Relaxed point defects in Li6CdGe3Te2Se4S4 (C2)

Each is one defect in a periodic cell, named by the atoms that it adds and removes. Nearby atoms may have rearranged, and its site needn't be the most stable one. Unless it was free, the lattice is the bulk crystal's, which may come from another functional.

One S vacancy (Cd3Ge9Li18S11Se12Te6, charge +2), loosely relaxed in r2SCAN:
59
Lattice="6.3142 -8.8282 0.0111 6.3142 8.8282 0.0111 -0.0224 0 12.8191" pbc="T T T"
Se 4.477 1.437 0.587
Se 4.392 -4.279 0.677
Se 10.749 -1.413 0.69
Li 2.807 3.195 1.31
Li 2.716 -2.552 1.375
Li 9.056 0.316 1.361
Te 6.824 -1.428 1.937
Te 7.011 4.311 1.947
Te 6.954 -7.38 1.979
Li 4.631 -5.994 2.42
Li 5.052 6.086 2.673
Li 4.708 0.308 2.782
S 9.473 -4.226 3.295
S 3.046 -1.292 3.36
S 9.331 1.48 3.424
Ge 8.142 -2.624 3.701
Ge 1.254 -0.164 3.938
Ge 7.598 2.728 3.938
S 5.763 1.583 4.47
S 5.817 7.426 4.508
Li 3.885 3.006 5.043
Li 3.469 -2.819 5.067
Li 10.278 0.028 5.073
Se 1.996 1.341 5.631
Se 8.351 -1.603 5.719
Se 8.315 4.143 5.7
Cd 6.256 0.025 6.416
Cd 6.333 5.788 6.465
Cd 6.39 -6.384 6.956
Se 4.35 -1.687 7.1
Se 4.319 4.219 7.174
Se 10.49 1.186 7.287
Li 2.486 -0.061 7.785
Li 8.817 -3.039 7.869
Li 8.683 2.906 7.905
S 6.803 -4.324 8.296
S 6.766 1.515 8.414
S 6.797 7.447 8.373
Ge 4.97 -3.155 8.858
Ge 4.959 2.729 8.906
Ge 11.262 -0.29 8.988
S 3.208 -4.298 9.445
S 3.152 1.591 9.411
S 9.502 -1.464 9.527
Li 7.765 -5.683 10.091
Li 7.802 0.133 10.108
Li 7.773 6.065 10.097
Te 5.66 -1.546 10.809
Te 5.637 -7.42 10.86
Te 5.67 4.337 10.864
Li 3.49 0.292 11.391
Li 9.877 -2.688 11.53
Li 9.849 3.282 11.479
Se 8.16 -4.408 12.202
Se 1.83 -1.434 12.181
Se 8.224 1.489 12.162
Ge 6.285 -3.203 12.765
Ge 6.331 2.661 12.795
Ge 6.283 8.607 12.821

One S vacancy (Cd3Ge9Li18S11Se12Te6, charge -2), loosely relaxed in r2SCAN:
59
Lattice="6.3142 -8.8282 0.0111 6.3142 8.8282 0.0111 -0.0224 0 12.8191" pbc="T T T"
Ge 6.322 2.893 0.01
Ge 6.34 -3.095 0.057
Se 4.49 1.451 0.638
Se 4.468 -4.347 0.673
Se 10.714 -1.391 0.662
Li 2.671 2.988 1.088
Li 2.697 -2.673 1.443
Li 9.001 0.401 1.482
Te 6.868 -7.39 1.989
Te 7.041 -1.61 2.052
Te 7.016 4.294 2.25
Li 5.217 6.234 2.648
Li 4.98 0.145 2.695
Li 4.763 -5.652 2.814
S 3.114 -1.306 3.401
S 9.449 1.6 3.553
Ge 7.851 -3.521 3.894
Ge 1.33 -0.147 3.933
Ge 7.697 2.786 4.209
S 5.749 -4.318 4.499
S 5.902 1.45 4.52
S 5.846 7.495 4.521
Li 3.941 2.712 4.81
Li 3.826 -2.972 5.067
Li 10.144 -0.062 5.111
Se 8.322 -1.744 5.563
Se 1.95 1.38 5.617
Se 8.389 4.21 6.017
Cd 6.18 -5.89 6.414
Cd 6.363 -0.219 6.415
Cd 6.27 5.756 6.42
Se 4.111 4.284 6.654
Se 4.254 -1.666 7.21
Se 10.571 1.292 7.241
Li 8.738 -2.936 7.727
Li 2.359 -0.013 7.744
Li 8.665 2.838 8.093
S 6.696 1.449 8.295
S 6.753 -4.3 8.385
S 6.755 7.42 8.356
Ge 4.867 2.839 8.579
Ge 11.272 -0.213 8.92
Ge 4.954 -3.104 8.957
S 3.081 1.639 9.259
S 9.494 -1.367 9.474
S 3.206 -4.272 9.591
Li 7.768 -5.669 10.083
Li 7.742 0.242 10.123
Li 7.661 6.028 10.15
Te 5.595 4.233 10.651
Te 5.664 -7.415 10.859
Te 5.656 -1.473 10.89
Li 3.525 0.463 11.337
Li 10 -2.699 11.415
Li 9.856 3.223 11.554
Se 8.191 -4.316 12.165
Se 1.876 -1.393 12.202
Se 8.176 1.525 12.23
Ge 6.284 8.603 12.816

One S vacancy (Cd3Ge9Li18S11Se12Te6, charge +1, atomic moments summing to 0.6 μB), relaxed in r2SCAN:
59
Lattice="6.3142 -8.8282 0.0111 6.3142 8.8282 0.0111 -0.0224 0 12.8191" pbc="T T T"
Se 4.372 -4.267 0.647
Se 4.451 1.508 0.58
Se 10.774 -1.382 0.682
Li 2.713 -2.548 1.391
Li 9.017 0.27 1.381
Li 2.869 3.3 1.387
Te 6.997 -7.346 1.964
Te 6.923 -1.511 1.97
Te 6.97 4.347 1.954
Li 4.64 -5.998 2.347
Li 4.841 0.227 2.68
Li 4.945 6.136 2.72
S 9.543 -4.236 3.365
S 3.074 -1.262 3.363
S 9.345 1.518 3.401
Ge 7.74 -3.11 3.947
Ge 1.275 -0.137 3.929
Ge 7.589 2.734 3.919
S 5.793 1.539 4.454
S 5.837 7.458 4.503
Li 3.513 -2.833 5.037
Li 10.217 -0.017 5.02
Li 3.916 2.975 4.994
Se 1.998 1.358 5.64
Se 8.378 -1.627 5.698
Se 8.298 4.161 5.685
Cd 6.352 -0.061 6.392
Cd 6.306 5.797 6.445
Cd 6.364 -6.363 6.937
Se 4.334 -1.68 7.104
Se 4.297 4.225 7.159
Se 10.479 1.164 7.268
Li 8.789 -2.955 7.838
Li 2.479 -0.043 7.784
Li 8.68 2.908 7.878
S 6.793 -4.314 8.291
S 6.76 1.519 8.384
S 6.792 7.447 8.37
Ge 4.968 -3.136 8.869
Ge 4.966 2.746 8.885
Ge 11.259 -0.285 8.995
S 3.202 -4.293 9.434
S 3.162 1.608 9.412
S 9.514 -1.459 9.575
Li 7.785 -5.646 10.085
Li 7.8 0.158 10.104
Li 7.78 6.078 10.098
Te 5.661 -7.393 10.847
Te 5.674 -1.531 10.82
Te 5.682 4.346 10.847
Li 3.531 0.313 11.392
Li 9.846 3.284 11.467
Li 9.878 -2.718 11.57
Se 8.127 -4.428 12.226
Se 1.858 -1.411 12.176
Se 8.212 1.498 12.183
Ge 6.288 -3.155 12.825
Ge 6.324 2.693 12.795
Ge 6.309 8.634 12.821

One Se vacancy (Cd3Ge9Li18S12Se11Te6, charge +2), loosely relaxed in r2SCAN:
59
Lattice="6.3142 -8.8282 0.0111 6.3142 8.8282 0.0111 -0.0224 0 12.8191" pbc="T T T"
Se 10.744 -1.461 0.637
Se 4.427 1.521 0.609
Li 9.1 0.284 1.423
Li 2.803 3.231 1.446
Li 2.419 -2.462 1.519
Te 6.964 -7.413 1.948
Te 6.88 -1.537 2.037
Te 6.954 4.312 1.991
Li 4.718 0.294 2.737
Li 4.853 6.076 2.737
Li 4.886 -5.949 2.993
S 9.429 -4.3 3.401
S 3.089 -1.313 3.428
S 9.357 1.521 3.418
Ge 7.656 -3.195 4.009
Ge 1.29 -0.17 3.981
Ge 7.606 2.718 3.986
S 5.791 -4.324 4.457
S 5.803 1.512 4.479
S 5.81 7.442 4.47
Li 3.838 -2.959 5.026
Li 3.885 2.909 5.031
Li 10.172 -0.053 5.057
Se 8.295 -1.677 5.682
Se 1.985 1.313 5.678
Se 8.307 4.219 5.671
Cd 6.259 -5.989 6.412
Cd 6.28 -0.098 6.43
Cd 6.282 5.794 6.407
Se 4.26 -1.664 7.183
Se 10.56 1.295 7.187
Se 4.283 4.214 7.168
Li 8.769 -2.956 7.841
Li 2.379 -0.014 7.824
Li 8.701 2.949 7.832
S 6.802 -4.335 8.325
S 6.795 1.529 8.348
S 6.757 7.437 8.344
Ge 4.981 -3.192 8.816
Ge 11.274 -0.194 8.878
Ge 4.998 2.732 8.866
S 3.225 1.573 9.44
S 3.206 -4.281 9.489
S 9.501 -1.338 9.483
Li 7.8 -5.722 9.985
Li 7.788 0.228 10.086
Li 7.769 6.103 10.059
Te 5.588 -1.504 10.819
Te 5.735 4.317 10.828
Te 5.722 -7.42 10.853
Li 9.78 2.974 11.216
Li 10.048 -2.662 11.377
Li 3.416 0.401 11.477
Se 8.218 -4.432 12.178
Se 1.867 -1.456 12.168
Se 8.17 1.432 12.247
Ge 6.861 -2.716 12.629
Ge 6.308 2.698 12.819
Ge 6.287 8.569 12.823

One Se vacancy (Cd3Ge9Li18S12Se11Te6, charge -2), loosely relaxed in r2SCAN:
59
Lattice="6.3142 -8.8282 0.0111 6.3142 8.8282 0.0111 -0.0224 0 12.8191" pbc="T T T"
Ge 6.327 2.749 0.053
Se 4.353 -4.279 0.648
Se 10.688 -1.45 0.571
Se 4.437 1.563 0.71
Li 9.052 0.283 1.391
Li 2.591 3.203 1.354
Li 2.751 -2.457 1.506
Te 6.84 -7.443 1.936
Te 6.954 -1.561 2.009
Te 6.939 4.391 2.014
Li 4.819 -5.685 2.716
Li 4.727 6.014 2.679
Li 4.83 0.165 2.786
S 9.35 -4.407 3.399
S 9.342 1.586 3.381
S 3.098 -1.266 3.522
Ge 7.552 -3.254 3.969
Ge 7.589 2.764 3.984
Ge 1.26 -0.032 4.2
S 5.751 7.297 4.382
S 5.768 1.567 4.529
S 5.849 -4.489 4.551
Li 3.942 -2.981 4.987
Li 10.188 -0.114 4.975
Li 3.761 2.916 5.153
Se 8.285 -1.712 5.646
Se 8.321 4.225 5.687
Cd 6.294 5.841 6.348
Cd 7.19 -6.486 6.428
Cd 6.305 -0.113 6.43
Se 10.715 1.283 7.035
Se 4.229 -1.582 7.149
Se 4.355 4.232 7.23
Li 8.657 -3.042 7.808
Li 2.391 0.161 7.814
Li 8.883 2.893 7.805
S 6.686 -4.378 8.235
S 6.808 7.47 8.298
S 6.856 1.545 8.367
Ge 11.266 -0.175 8.765
Ge 4.993 -3.104 8.863
Ge 5.056 2.746 8.932
S 3.177 -4.243 9.438
S 9.519 -1.378 9.391
S 3.293 1.595 9.548
Li 7.742 -5.678 9.958
Li 7.8 0.16 10.122
Li 7.787 6.141 10.071
Te 5.647 -7.428 10.753
Te 5.636 -1.447 10.901
Te 5.696 4.381 10.884
Li 9.811 -2.662 11.392
Li 9.874 3.288 11.435
Li 3.528 0.303 11.556
Se 8.094 -4.379 12.137
Se 1.809 -1.434 12.204
Se 8.181 1.541 12.212
Ge 6.245 -3.134 12.817
Ge 6.236 8.642 12.801

One Se vacancy (Cd3Ge9Li18S12Se11Te6, charge +1, atomic moments summing to 0.6 μB), loosely relaxed in r2SCAN:
59
Lattice="6.3142 -8.8282 0.0111 6.3142 8.8282 0.0111 -0.0224 0 12.8191" pbc="T T T"
Se 10.774 -1.442 0.641
Se 4.466 1.486 0.628
Li 9.057 0.248 1.406
Li 2.837 3.25 1.392
Li 2.479 -2.467 1.5
Te 6.982 -7.39 1.943
Te 6.885 -1.594 1.949
Te 6.962 4.33 1.984
Li 4.844 0.199 2.735
Li 4.837 6.071 2.739
Li 4.874 -5.921 2.95
S 9.401 -4.29 3.391
S 3.083 -1.299 3.426
S 9.347 1.528 3.397
Ge 7.619 -3.14 3.944
Ge 1.289 -0.147 3.974
Ge 7.602 2.732 3.98
S 5.779 -4.321 4.438
S 5.794 1.546 4.487
S 5.809 7.456 4.466
Li 3.847 -2.95 5.023
Li 3.854 2.933 5.016
Li 10.152 -0.046 5.053
Se 8.288 -1.675 5.676
Se 1.969 1.329 5.684
Se 8.31 4.229 5.671
Cd 6.26 -5.928 6.419
Cd 6.287 -0.084 6.425
Cd 6.289 5.815 6.409
Se 4.275 -1.658 7.166
Se 10.58 1.305 7.179
Se 4.291 4.232 7.166
Li 8.741 -2.957 7.837
Li 2.416 -0.014 7.812
Li 8.728 2.959 7.844
S 6.777 7.447 8.349
S 6.783 -4.328 8.36
S 6.804 1.545 8.359
Ge 4.987 -3.119 8.879
Ge 11.291 -0.18 8.879
Ge 4.999 2.745 8.87
S 3.232 1.576 9.429
S 3.208 -4.262 9.493
S 9.517 -1.33 9.464
Li 7.846 -5.689 10.04
Li 7.787 0.206 10.098
Li 7.764 6.095 10.081
Te 5.743 -7.407 10.841
Te 5.666 -1.551 10.871
Te 5.682 4.346 10.852
Li 9.832 3.04 11.253
Li 9.894 -2.612 11.432
Li 3.567 0.323 11.425
Se 8.262 -4.442 12.172
Se 1.898 -1.434 12.166
Se 8.197 1.478 12.228
Ge 6.366 -3.248 12.766
Ge 6.31 2.7 12.816
Ge 6.316 8.587 12.816

One Se vacancy (Cd3Ge9Li18S12Se11Te6, charge -1, atomic moments summing to 0.5 μB), relaxed in r2SCAN:
59
Lattice="6.3142 -8.8282 0.0111 6.3142 8.8282 0.0111 -0.0224 0 12.8191" pbc="T T T"
Ge 6.327 2.714 0.03
Ge 6.295 8.618 0.023
Se 10.714 -1.451 0.6
Se 4.433 1.519 0.648
Se 4.33 -4.243 0.659
Li 2.638 3.184 1.344
Li 9.064 0.281 1.4
Li 2.75 -2.41 1.58
Te 6.865 -7.418 1.955
Te 6.929 -1.546 2.011
Te 6.946 4.376 1.994
Li 4.81 -5.699 2.662
Li 4.78 6.048 2.699
Li 4.802 0.187 2.761
S 9.368 -4.373 3.366
S 9.381 1.583 3.389
S 3.055 -1.166 3.614
Ge 7.58 -3.222 3.95
Ge 7.617 2.754 3.961
Ge 1.219 0.065 4.256
S 5.763 7.375 4.417
S 5.844 -4.475 4.503
S 5.805 1.541 4.493
Li 3.891 -2.979 4.977
Li 10.163 -0.108 4.982
Li 3.949 3.009 5.039
Se 8.295 -1.727 5.66
Se 8.304 4.231 5.675
Cd 6.74 -6.322 6.3
Cd 6.277 5.85 6.348
Cd 6.308 -0.124 6.413
Se 4.271 -1.661 7.143
Se 10.677 1.265 7.078
Se 4.317 4.224 7.198
Li 8.688 -3.016 7.837
Li 2.438 0.006 7.848
Li 8.824 2.91 7.805
S 6.744 -4.406 8.258
S 6.831 1.53 8.349
S 6.815 7.445 8.325
Ge 11.299 -0.181 8.829
Ge 5.01 -3.158 8.868
Ge 5.034 2.736 8.9
S 3.208 -4.293 9.449
S 9.533 -1.362 9.418
S 3.24 1.591 9.46
Li 7.756 -5.681 10.023
Li 7.803 0.174 10.111
Li 7.804 6.093 10.102
Te 5.67 -7.433 10.81
Te 5.667 -1.493 10.856
Te 5.678 4.361 10.87
Li 9.815 -2.65 11.423
Li 3.52 0.276 11.468
Li 9.882 3.269 11.472
Se 8.107 -4.376 12.166
Se 1.835 -1.459 12.235
Se 8.189 1.516 12.207
Ge 6.247 -3.144 12.828

One Te vacancy (Cd3Ge9Li18S12Se12Te5, charge +2), loosely relaxed in r2SCAN:
59
Lattice="6.3142 -8.8282 0.0111 6.3142 8.8282 0.0111 -0.0224 0 12.8191" pbc="T T T"
Ge 6.299 -3.158 0.024
Se 4.414 -4.374 0.622
Se 4.381 1.482 0.649
Se 10.759 -1.326 0.697
Li 2.66 -2.742 1.411
Li 8.968 0.389 1.383
Li 2.912 3.407 1.356
Te 6.946 -1.529 1.995
Te 6.922 4.315 1.968
Li 4.763 -5.576 2.737
Li 4.904 0.239 2.748
Li 4.916 6.022 2.738
S 9.46 -4.275 3.407
S 3.092 -1.31 3.361
S 9.455 1.602 3.361
Ge 7.667 2.741 3.944
Ge 7.668 -3.129 3.95
S 5.889 -4.388 4.448
Ge 1.469 -0.453 4.44
S 5.885 1.532 4.491
S 5.849 7.441 4.522
Li 3.985 -2.997 5.005
Li 10.129 -0.021 4.987
Li 3.994 2.941 4.972
Se 8.352 4.256 5.637
Se 8.337 -1.678 5.69
Se 2.014 1.353 5.708
Cd 6.193 -5.922 6.476
Cd 6.332 -0.094 6.453
Cd 6.29 5.679 6.509
Se 10.538 1.27 7.1
Se 4.298 -1.668 7.155
Se 4.238 4.201 7.158
Li 8.704 -2.979 7.844
Li 8.716 2.947 7.816
Li 2.472 -0.043 7.887
S 6.779 7.436 8.331
S 6.76 -4.349 8.4
S 6.785 1.574 8.361
Ge 11.244 -0.221 8.779
Ge 4.96 -3.131 8.909
Ge 4.974 2.751 8.881
S 3.187 -4.303 9.448
S 3.193 1.605 9.446
S 9.513 -1.367 9.458
Li 7.823 -5.666 10.107
Li 7.76 0.182 10.066
Li 7.77 6.046 10.068
Te 5.623 -7.398 10.73
Te 5.654 -1.519 10.867
Te 5.634 4.359 10.872
Li 3.584 0.359 11.397
Li 9.784 -2.661 11.46
Li 9.763 3.264 11.467
Se 8.135 -4.399 12.224
Se 1.872 -1.365 12.207
Se 8.119 1.486 12.169
Ge 6.135 8.353 12.342
Ge 6.246 2.678 12.82

One Te vacancy (Cd3Ge9Li18S12Se12Te5, charge -2), relaxed in r2SCAN:
59
Lattice="6.3142 -8.8282 0.0111 6.3142 8.8282 0.0111 -0.0224 0 12.8191" pbc="T T T"
Ge 6.318 2.729 0.041
Ge 0.144 0.138 0.367
Se 4.468 -4.443 0.604
Se 10.869 -1.384 0.708
Se 4.442 1.484 0.656
Li 2.793 3.29 1.314
Li 2.853 -2.56 1.396
Li 9.091 0.202 1.358
Te 6.918 -1.554 1.965
Te 6.943 4.394 1.999
Li 4.853 -5.741 2.711
Li 4.776 0.128 2.768
Li 4.737 6.103 2.765
S 9.405 1.547 3.341
S 9.33 -4.369 3.382
S 3.057 -1.337 3.415
Ge 1.162 -0.018 3.615
Ge 7.566 -3.183 3.933
Ge 7.645 2.744 3.924
S 5.773 -4.39 4.468
S 5.827 1.547 4.453
S 5.8 7.337 4.466
Li 3.811 -2.948 4.964
Li 10.211 -0.133 4.953
Li 3.794 2.866 5.07
Se 8.262 -1.695 5.648
Se 2.011 1.222 5.693
Se 8.323 4.178 5.683
Cd 6.376 -6.064 6.411
Cd 6.274 -0.069 6.41
Cd 6.306 5.838 6.382
Se 10.575 1.24 7.065
Se 4.272 -1.656 7.16
Se 4.319 4.2 7.195
Li 8.755 -2.982 7.824
Li 2.372 0.002 7.834
Li 8.776 2.884 7.828
S 6.775 -4.334 8.318
S 6.786 1.529 8.384
S 6.769 7.404 8.377
Ge 4.971 -3.147 8.864
Ge 11.296 -0.15 8.869
Ge 4.98 2.741 8.937
S 3.169 -4.264 9.438
S 9.513 -1.353 9.423
S 3.217 1.573 9.518
Li 7.694 -5.749 10.072
Li 7.803 0.175 10.114
Li 7.8 6.184 10.203
Te 5.651 -7.438 10.787
Te 5.676 -1.539 10.843
Te 5.683 4.38 10.885
Li 9.928 3.178 11.368
Li 9.92 -2.491 11.519
Li 3.516 0.221 11.49
Se 8.216 -4.354 12.143
Se 8.173 1.516 12.216
Se 1.824 -1.387 12.295
Ge 6.307 -3.207 12.8

One Li vacancy (Cd3Ge9Li17S12Se12Te6, charge -1), loosely relaxed in r2SCAN:
59
Lattice="6.3142 -8.8282 0.0111 6.3142 8.8282 0.0111 -0.0224 0 12.8191" pbc="T T T"
Ge 6.322 -3.215 0.022
Ge 6.287 2.722 0.047
Ge 6.327 8.62 0.065
Se 10.746 -1.438 0.627
Se 4.396 1.514 0.647
Se 4.556 -4.483 0.737
Li 2.816 -2.737 1.385
Li 9.109 0.347 1.426
Li 2.629 3.2 1.422
Te 6.976 -1.523 1.969
Te 6.921 4.365 2.001
Te 6.745 -7.366 2.052
Li 4.847 0.165 2.723
Li 4.817 6.086 2.724
S 3.069 -1.338 3.343
S 9.415 -4.283 3.385
S 9.42 1.647 3.396
Ge 7.609 -3.153 3.949
Ge 1.287 -0.173 3.895
Ge 7.633 2.723 3.955
S 5.839 -4.397 4.349
S 5.794 1.544 4.476
S 5.812 7.424 4.476
Li 3.886 -3.038 4.914
Li 10.166 0.001 4.976
Li 3.845 2.92 4.998
Se 8.315 -1.66 5.671
Se 1.996 1.266 5.657
Se 8.296 4.226 5.688
Cd 6.293 -5.924 6.328
Cd 6.294 -0.089 6.399
Cd 6.308 5.821 6.413
Se 4.289 -1.703 7.12
Se 10.627 1.292 7.167
Se 4.29 4.229 7.166
Li 8.732 -2.952 7.832
Li 2.441 -0.034 7.798
Li 8.754 2.929 7.841
S 6.782 -4.349 8.346
S 6.786 1.543 8.36
S 6.797 7.433 8.383
Ge 4.988 -3.133 8.881
Ge 11.315 -0.166 8.905
Ge 4.987 2.755 8.888
S 3.214 1.584 9.446
S 3.212 -4.284 9.481
S 9.527 -1.327 9.453
Li 7.777 -5.698 10.103
Li 7.777 0.199 10.117
Li 7.79 6.098 10.145
Te 5.672 -7.41 10.878
Te 5.679 -1.543 10.856
Te 5.669 4.358 10.867
Li 9.863 -2.625 11.437
Li 3.558 0.293 11.443
Li 9.866 3.291 11.527
Se 8.214 -4.364 12.185
Se 1.879 -1.413 12.241
Se 8.148 1.527 12.217

One Cd vacancy (Cd2Ge9Li18S12Se12Te6, charge -1, atomic moments summing to 0.6 μB), relaxed in r2SCAN:
59
Lattice="6.3142 -8.8282 0.0111 6.3142 8.8282 0.0111 -0.0224 0 12.8191" pbc="T T T"
Ge 6.313 2.73 0.011
Se 4.444 -4.359 0.649
Se 10.717 -1.447 0.566
Se 4.419 1.54 0.648
Li 9.068 0.31 1.374
Li 2.67 3.238 1.392
Li 2.792 -2.615 1.487
Te 6.85 -7.444 2.015
Te 6.951 -1.493 1.97
Te 6.925 4.37 1.982
Li 4.725 5.989 2.635
Li 4.831 0.203 2.738
Li 4.794 -5.613 2.837
S 9.328 -4.325 3.401
S 9.335 1.594 3.384
S 3.054 -1.27 3.488
Ge 7.53 -3.159 3.966
Ge 1.174 -0.24 3.996
Ge 7.557 2.748 3.963
S 5.738 7.267 4.404
S 5.731 1.574 4.511
S 5.821 -4.33 4.552
Li 3.938 -2.956 5.042
Li 10.207 -0.035 5.005
Li 3.617 2.89 5.09
Se 8.315 -1.627 5.637
Se 8.321 4.217 5.656
Se 1.446 1.259 5.799
Cd 6.302 -0.097 6.42
Cd 6.302 5.759 6.418
Se 11.168 1.267 7.036
Se 4.29 -1.63 7.197
Se 4.282 4.218 7.178
Li 8.989 2.892 7.744
Li 8.669 -2.952 7.79
Li 2.401 -0.041 7.833
S 6.788 -4.328 8.287
S 6.873 1.577 8.325
S 6.866 7.267 8.432
Ge 11.433 -0.236 8.837
Ge 5.075 -3.16 8.87
Ge 5.045 2.749 8.87
S 9.549 -1.26 9.339
S 3.277 -4.326 9.435
S 3.268 1.593 9.45
Li 7.812 -5.612 10
Li 7.772 0.206 10.097
Li 7.876 5.985 10.2
Te 5.754 -7.444 10.821
Te 5.651 -1.495 10.866
Te 5.673 4.369 10.855
Li 9.808 -2.606 11.339
Li 9.932 3.235 11.443
Li 3.536 0.313 11.46
Se 8.165 -4.355 12.185
Se 8.182 1.54 12.188
Se 1.891 -1.446 12.263
Ge 6.293 -3.131 12.828
Ge 6.293 8.586 12.828

One Ge vacancy (Cd3Ge8Li18S12Se12Te6, charge -4), loosely relaxed in r2SCAN:
59
Lattice="6.3142 -8.8282 0.0111 6.3142 8.8282 0.0111 -0.0224 0 12.8191" pbc="T T T"
Ge 6.365 8.719 0.031
Ge 6.453 -3.093 0.202
Se 4.508 -4.369 0.57
Se 10.767 -1.308 0.607
Se 4.497 1.558 0.718
Li 2.919 -2.615 1.375
Li 8.81 0.126 1.42
Li 3.083 3.569 1.677
Te 7.139 4.349 1.88
Te 7.028 -7.26 1.986
Te 7.119 -1.843 2.286
Li 4.999 6.197 2.593
Li 4.704 -5.715 2.743
Li 5.1 -0.013 2.685
S 9.341 1.492 3.319
S 3.109 -1.32 3.384
S 3.787 4.599 3.675
Ge 1.342 -0.122 3.94
Ge 7.599 2.662 3.899
S 5.531 -4.479 4.434
S 5.783 7.621 4.376
S 5.817 1.463 4.462
Li 3.833 -3.062 5.035
Li 3.851 2.756 5.012
Li 10.074 0.026 5.15
Cd 5.554 5.22 5.373
Se 8.373 -1.667 5.591
Se 8.028 4.253 5.601
Se 1.954 1.296 5.729
Cd 6.163 -5.826 6.287
Cd 6.517 -0.196 6.408
Se 4.267 -1.604 7.173
Se 10.588 1.352 7.305
Se 4.038 4.092 7.294
Li 8.624 -2.803 7.744
Li 8.652 3.008 7.802
Li 2.312 -0.063 7.87
S 6.661 7.378 8.274
S 6.747 -4.307 8.401
S 6.738 1.568 8.366
Ge 4.967 -3.068 8.893
Ge 11.286 -0.228 8.92
Ge 4.914 2.697 8.943
S 3.16 -4.227 9.453
S 9.502 -1.357 9.555
S 3.176 1.511 9.6
Li 7.723 6.169 10.028
Li 7.817 -5.619 10.145
Li 7.724 0.166 10.062
Te 5.695 -7.343 10.848
Te 5.705 -1.542 10.897
Te 5.692 4.35 10.87
Li 9.884 3.284 11.429
Li 9.882 -2.664 11.503
Li 3.647 0.242 11.562
Se 8.221 1.478 12.146
Se 1.855 -1.428 12.199
Se 8.264 -4.404 12.296
Ge 6.361 2.7 12.812

One Ge vacancy (Cd3Ge8Li18S12Se12Te6, charge -3, atomic moments summing to 0.6 μB), loosely relaxed in r2SCAN:
59
Lattice="6.3142 -8.8282 0.0111 6.3142 8.8282 0.0111 -0.0224 0 12.8191" pbc="T T T"
Ge 6.427 -3.102 0.34
Se 4.458 -4.414 0.548
Se 10.746 -1.359 0.564
Se 4.514 1.491 0.764
Li 2.889 -2.631 1.361
Li 8.846 0.07 1.501
Li 3.164 3.553 1.673
Te 7.023 -7.278 1.932
Te 7.134 4.313 1.875
Li 4.717 -5.734 2.649
Li 5.043 6.167 2.557
Li 5.109 -0.07 2.756
Te 7.097 -2.14 2.858
S 9.371 1.486 3.348
S 3.072 -1.304 3.373
S 3.795 4.63 3.703
Ge 1.31 -0.084 3.898
Ge 7.617 2.669 3.893
S 5.51 -4.304 4.31
S 5.779 7.618 4.334
S 5.844 1.461 4.462
Li 3.893 2.761 5.001
Li 3.743 -2.944 5.052
Li 10.079 -0.009 5.128
Cd 5.612 5.226 5.37
Se 8.268 -1.663 5.551
Se 8.079 4.245 5.6
Se 1.933 1.363 5.666
Cd 6.24 -5.705 6.218
Cd 6.45 -0.138 6.454
Se 4.267 -1.585 7.206
Se 10.615 1.422 7.184
Se 4.087 4.078 7.274
Li 8.655 -2.85 7.728
Li 2.311 0.006 7.85
Li 8.67 3.007 7.805
S 6.681 7.42 8.217
S 6.747 -4.295 8.373
S 6.759 1.569 8.386
Ge 11.322 -0.153 8.831
Ge 4.964 -3.062 8.934
Ge 4.916 2.694 8.956
S 9.525 -1.294 9.438
S 3.153 -4.226 9.453
S 3.177 1.519 9.614
Li 7.71 6.189 9.992
Li 7.726 0.153 10.08
Li 7.836 -5.592 10.181
Te 5.679 -7.337 10.812
Te 5.717 -1.552 10.941
Te 5.701 4.315 10.875
Li 9.857 -2.645 11.403
Li 9.829 3.225 11.415
Li 3.634 0.221 11.57
Se 1.803 -1.436 12.191
Se 8.2 1.385 12.22
Se 8.277 -4.363 12.355
Ge 6.349 2.652 12.824
Ge 6.296 8.719 12.812

One interstitial S atom (Cd3Ge9Li18S13Se12Te6, charge -2), loosely relaxed in r2SCAN:
61
Lattice="6.3142 -8.8282 0.0111 6.3142 8.8282 0.0111 -0.0224 0 12.8191" pbc="T T T"
Ge 6.204 -3.141 0.063
Ge 12.537 -0.102 0.071
S 5.235 5.137 0.323
Se 4.333 1.542 0.52
Se 10.459 -0.886 0.74
Se 4.326 -4.306 0.781
Li 3.261 3.761 1.089
Li 2.463 -2.711 1.51
Li 8.873 0.913 1.499
Te 7.092 -7.339 1.967
Te 6.975 -1.496 1.984
Te 7.025 4.138 2.465
Li 4.882 6.093 2.534
Li 4.864 0.243 2.639
Li 4.934 -5.76 2.767
S 9.438 -4.273 3.322
S 3.134 -1.337 3.383
S 9.629 1.524 3.666
Ge 7.667 -3.159 3.928
Ge 1.32 -0.195 3.889
Ge 7.823 2.647 4.279
S 5.871 7.377 4.428
S 5.844 -4.332 4.478
S 5.98 1.322 4.541
Li 3.987 2.748 4.685
Li 3.777 -3.071 4.992
Li 10.285 -0.165 5.146
Se 2.008 1.285 5.606
Se 8.398 -1.794 5.718
Se 8.424 4.111 6.077
Cd 6.292 5.669 6.344
Cd 6.313 -5.974 6.417
Cd 6.32 -0.34 6.395
Se 4.223 4.036 6.797
Se 4.254 -1.787 7.16
Se 10.628 1.26 7.235
Li 2.349 -0.145 7.679
Li 8.885 -3.079 7.897
Li 8.732 2.771 8.145
S 6.782 1.278 8.283
S 6.732 7.365 8.321
S 6.79 -4.33 8.37
Ge 4.952 2.546 8.532
Ge 4.973 -3.153 8.951
Ge 11.302 -0.216 8.952
S 3.141 1.456 9.221
S 9.508 -1.339 9.542
S 3.224 -4.295 9.615
Li 7.873 -5.732 10.009
Li 7.638 6.001 10.131
Li 7.746 0.218 10.253
Te 5.442 4.236 10.288
Te 5.717 -7.35 10.821
Te 5.575 -1.479 10.905
Li 3.358 0.321 11.365
Li 9.918 -2.654 11.632
Li 9.908 3.272 11.588
Se 7.992 -4.364 12.126
Se 1.695 -1.441 12.232
Se 7.968 1.846 12.184
Ge 5.967 3.059 12.657
